Relaxed crystal structures

La2Pt8As (Amm2), relaxed in r2SCAN:
{"group": "Amm2", "cell": {"a": 4.291, "b": 17.71, "c": 5.511}, "sites": [["La", "4d", 0, 0.1252, 0], ["Pt", "2a", 0, 0, 0.4862], ["Pt", "2b", 0.5, 0, 0.1488], ["Pt", "4d", 0, 0.2025, 0.495], ["Pt", "4e", 0.5, 0.1132, 0.4923], ["Pt", "4e", 0.5, 0.2482, 0.2393], ["As", "2b", 0.5, 0, 0.7279]]}

Pt4GeAs7 (R3), relaxed in r2SCAN:
{"group": "R3", "cell": {"a": 8.529, "c": 10.381}, "sites": [["Pt", "3a", 0, 0, 0], ["Pt", "9b", 0.1668, 0.333, 0.3336], ["Ge", "3a", 0, 0, 0.384], ["As", "3a", 0, 0, 0.6158], ["As", "9b", 0.911, 0.3212, 0.2054], ["As", "9b", 0.0894, 0.678, 0.7952]]}

Pt2GeAsSe2 (P21), relaxed in r2SCAN:
{"group": "P2_1", "cell": {"a": 6.087, "b": 6.08, "c": 6.141, "beta": 89.51}, "sites": [["Pt", "2a", 0.0093, 0, 0.7375], ["Pt", "2a", 0.4901, 0.4985, 0.7379], ["Se", "2a", 0.3837, 0.3853, 0.1355], ["Se", "2a", 0.1212, 0.8859, 0.1329], ["Ge", "2a", 0.6141, 0.6195, 0.3719], ["As", "2a", 0.8831, 0.1181, 0.371]]}

Pt4Ge2As3Se3 (P21), relaxed in r2SCAN:
{"group": "P2_1", "cell": {"a": 6.073, "b": 6.056, "c": 12.17, "beta": 89.3}, "sites": [["Se", "2a", 0.3848, 0.3933, 0.0673], ["Se", "2a", 0.1167, 0.8917, 0.0655], ["Pt", "2a", 0.9909, 0.5029, 0.1301], ["Pt", "2a", 0.5085, 0.0033, 0.1285], ["Ge", "2a", 0.6172, 0.6261, 0.1866], ["Ge", "2a", 0.879, 0.123, 0.1856], ["As", "2a", 0.3873, 0.1167, 0.3157], ["As", "2a", 0.114, 0.6194, 0.3145], ["Pt", "2a", 0.0012, -0.0024, 0.3692], ["Pt", "2a", 0.4893, 0.5043, 0.3724], ["As", "2a", 0.6169, 0.8843, 0.431], ["Se", "2a", 0.8762, 0.384, 0.4325]]}

Pt4SiAs5Se2 (P21), relaxed in r2SCAN:
{"group": "P2_1", "cell": {"a": 6.036, "b": 6.022, "c": 12.097, "beta": 89.46}, "sites": [["Se", "2a", 0.3898, 0.3918, 0.0707], ["Se", "2a", 0.1199, 0.888, 0.0674], ["Pt", "2a", 0.9843, 0.5053, 0.1318], ["Pt", "2a", 0.5121, 0.9898, 0.1311], ["Si", "2a", 0.6178, 0.6188, 0.1875], ["As", "2a", 0.8822, 0.1191, 0.188], ["As", "2a", 0.3926, 0.1124, 0.3189], ["As", "2a", 0.1169, 0.6161, 0.3184], ["Pt", "2a", 0.0046, -0.0014, 0.375], ["Pt", "2a", 0.5041, 0.5, 0.3696], ["As", "2a", 0.6207, 0.8796, 0.4341], ["As", "2a", 0.8834, 0.3827, 0.4334]]}

Pt8Ge5As3Se8 (P1), relaxed in r2SCAN:
{"group": "P1", "cell": {"a": 6.081, "b": 6.069, "c": 12.27, "alpha": 90.05, "beta": 89.65, "gamma": 89.92}, "sites": [["Se", "1a", 0.384, 0.385, 0.0678], ["Se", "1a", 0.1209, 0.8832, 0.0674], ["Pt", "1a", 0.9906, 0.4991, 0.1313], ["Pt", "1a", 0.5099, 0.998, 0.1311], ["Ge", "1a", 0.6149, 0.6188, 0.1874], ["As", "1a", 0.8838, 0.1182, 0.1862], ["Ge", "1a", 0.3834, 0.119, 0.3142], ["Ge", "1a", 0.1185, 0.6187, 0.3136], ["Pt", "1a", 0.0086, -0.0017, 0.3689], ["Pt", "1a", 0.4897, 0.4968, 0.369], ["Se", "1a", 0.6165, 0.8831, 0.4309], ["Se", "1a", 0.8815, 0.3866, 0.4326], ["Se", "1a", 0.3826, 0.3833, 0.5668], ["Se", "1a", 0.1189, 0.8822, 0.5649], ["Pt", "1a", 0.9894, 0.495, 0.6302], ["Pt", "1a", 0.5091, 0.995, 0.6294], ["Ge", "1a", 0.6133, 0.6157, 0.6854], ["As", "1a", 0.8824, 0.1141, 0.6844], ["Ge", "1a", 0.3851, 0.115, 0.8131], ["As", "1a", 0.1156, 0.6134, 0.8136], ["Pt", "1a", 0.0094, -0.0054, 0.8679], ["Pt", "1a", 0.4895, 0.4948, 0.8686], ["Se", "1a", 0.6161, 0.8819, 0.9321], ["Se", "1a", 0.879, 0.3814, 0.9317]]}

Pt2GeAsS2 (P21), relaxed in r2SCAN:
{"group": "P2_1", "cell": {"a": 5.935, "b": 5.932, "c": 5.971, "beta": 89.26}, "sites": [["Pt", "2a", 0.0018, 0, 0.7476], ["Pt", "2a", 0.4966, 0.4987, 0.7481], ["S", "2a", 0.3882, 0.3868, 0.1367], ["S", "2a", 0.1165, 0.8892, 0.1345], ["Ge", "2a", 0.6106, 0.6128, 0.3652], ["As", "2a", 0.8864, 0.1124, 0.3652]]}

Pt8Ge5As3S8 (P1), relaxed in r2SCAN:
{"group": "P1", "cell": {"a": 5.929, "b": 5.916, "c": 11.93, "alpha": 90.15, "beta": 89.46, "gamma": 89.87}, "sites": [["S", "1a", 0.388, 0.387, 0.0684], ["S", "1a", 0.1181, 0.8851, 0.0681], ["Pt", "1a", 0.9977, 0.4998, 0.1266], ["Pt", "1a", 0.5035, 0.9994, 0.1262], ["Ge", "1a", 0.6105, 0.6129, 0.1842], ["As", "1a", 0.888, 0.1123, 0.183], ["Ge", "1a", 0.3862, 0.1125, 0.3175], ["Ge", "1a", 0.1135, 0.6125, 0.3169], ["Pt", "1a", 0.0003, -0.0006, 0.3741], ["Pt", "1a", 0.495, 0.4978, 0.3741], ["S", "1a", 0.6113, 0.8854, 0.4305], ["S", "1a", 0.8836, 0.3897, 0.4318], ["S", "1a", 0.3856, 0.3862, 0.5673], ["S", "1a", 0.1129, 0.8867, 0.5651], ["Pt", "1a", 0.9949, 0.4961, 0.625], ["Pt", "1a", 0.5014, 0.9967, 0.6244], ["Ge", "1a", 0.6085, 0.6107, 0.6822], ["As", "1a", 0.8844, 0.1097, 0.6816], ["Ge", "1a", 0.3881, 0.1101, 0.8165], ["As", "1a", 0.1122, 0.6093, 0.8163], ["Pt", "1a", 0.0017, 0.9964, 0.8732], ["Pt", "1a", 0.4957, 0.4969, 0.8739], ["S", "1a", 0.6118, 0.8855, 0.9315], ["S", "1a", 0.8835, 0.3866, 0.931]]}

Pt3AsSe5 (P31m), relaxed in r2SCAN:
{"group": "P31m", "cell": {"a": 6.529, "c": 5.026}, "sites": [["Pt", "3c", 0.3328, 0, 0], ["As", "1a", 0, 0, 0.246], ["Se", "2b", "1/3", "2/3", 0.2509], ["Se", "3c", 0.679, 0, 0.7421]]}
